Relaxed surfaces of CaGa2O4 (Pna21)

Miller indices refer to the conventional cell with roughly a = 10.2 Å, b = 7.7 Å, c = 9.0 Å. A slab's termination, or an adsorbate's site, needn't be the most stable one. Unless it was free, the lattice is the bulk crystal's, which may come from another functional.

A (110) slab (16 Ca, 32 Ga and 64 O atoms), relaxed in r2SCAN with the first 38 atoms held:
112
Lattice="9.1366 0 0 0 12.8979 0 0 0 27.4188" pbc="T T F"
Ca 0.445 7.469 11.688
O 2.922 7.721 11.654
Ca 0.445 0.96 11.769
O 2.922 0.998 12.02
O 3.228 4.401 11.96
O 0.149 3.496 12.313
Ga 6.14 5.874 12.344
O 6.351 4.052 12.352
O 7.797 11.548 12.482
Ga 3.154 6.132 12.601
O 7.713 6.718 12.702
Ga 6.152 12.362 12.673
O 1.782 11.27 12.928
Ca 4.575 2.706 12.982
Ca 4.575 9.125 13.021
Ga 3.164 12.448 13.162
O 4.775 6.52 13.409
O 4.717 11.465 13.45
O 6.206 0.999 13.722
O 1.638 6.274 13.697
O 0.207 0.753 14.01
O 0.149 8.706 13.969
Ga 7.733 7.723 14.257
Ca 0.007 4.567 14.437
Ca 0.007 11.046 14.397
O 6.351 8.9 14.491
O 3.145 0.555 14.717
Ga 1.584 7.809 14.746
Ga 7.722 1.141 14.818
O 3.228 8.623 14.936
Ga 1.572 1.399 15.075
O 1.782 3.221 15.067
O 4.717 3.777 15.106
O 7.49 6.275 15.399
O 7.797 2.872 15.459
Ca 5.013 6.313 15.65
Ca 5.013 12.702 15.731
O 7.49 12.45 15.765
O 0.453 11.183 7.7
O 0.32 5.283 7.814
O 0.092 0.81 8.071
O 6.42 0.149 8.329
Ga 8.06 12.212 8.315
Ca 0.175 2.935 8.401
O 3.296 4.934 8.496
Ga 1.455 12.513 8.544
Ga 1.889 5.939 8.593
Ca 0.038 9.181 8.582
O 3.185 0.079 8.852
O 1.835 7.766 8.869
O 4.818 8.623 9.028
Ga 8.413 5.715 9.26
O 7.365 10.686 9.259
Ca 4.929 11.118 9.253
O 7.856 7.435 9.411
O 7.524 4.157 9.616
Ca 4.96 4.41 9.653
Ga 6.169 0.986 9.938
Ga 3.218 8.417 9.915
Ga 6.155 7.916 10.046
O 1.687 2.52 10.083
Ga 3.186 1.341 10.2
O 4.81 2.23 10.201
O 3.04 10.222 10.317
O 0.837 12.257 10.302
O 0.886 5.54 10.403
O 5.554 6.298 10.663
O 7.659 1.655 10.787
O 0.202 9.546 10.91
O 5.51 12.495 10.967
Ga 7.655 10.365 11.074
Ga 1.588 3.991 11.208
Ga 1.541 10.806 11.168
Ga 7.695 3.394 11.334
O 6.295 9.166 11.412
O 1.726 11.005 16.007
Ga 3.127 3.88 16.085
Ga 6.156 3.282 16.211
Ga 6.11 9.365 16.251
Ga 3.087 9.805 16.344
O 0.941 7.676 16.452
O 4.77 10.625 16.509
O 3.091 5.618 16.632
O 0.986 0.975 16.756
O 5.454 1.733 17.016
O 5.405 7.914 17.117
O 7.608 9.949 17.102
O 0.242 5.043 17.218
Ga 7.755 5.932 17.219
O 6.255 4.753 17.335
Ga 1.587 12.255 17.373
Ga 1.6 6.288 17.481
Ga 7.787 11.754 17.504
Ca 0.392 2.863 17.766
O 2.955 3.116 17.802
O 3.287 12.736 18.008
Ga 3.844 1.559 18.159
Ca 0.361 9.053 18.165
O 2.796 9.485 18.16
O 0.25 11.548 18.39
O 6.403 12.405 18.55
O 7.754 7.194 18.567
Ga 6.458 1.334 18.826
Ca 4.606 10.99 18.836
O 7.864 2.339 18.923
Ga 6.023 7.658 18.875
Ca 4.743 4.338 19.018
O 1.852 7.124 19.09
Ga 3.492 7.959 19.103
O 4.661 6.463 19.348
O 4.889 1.99 19.605
O 5.022 8.988 19.718
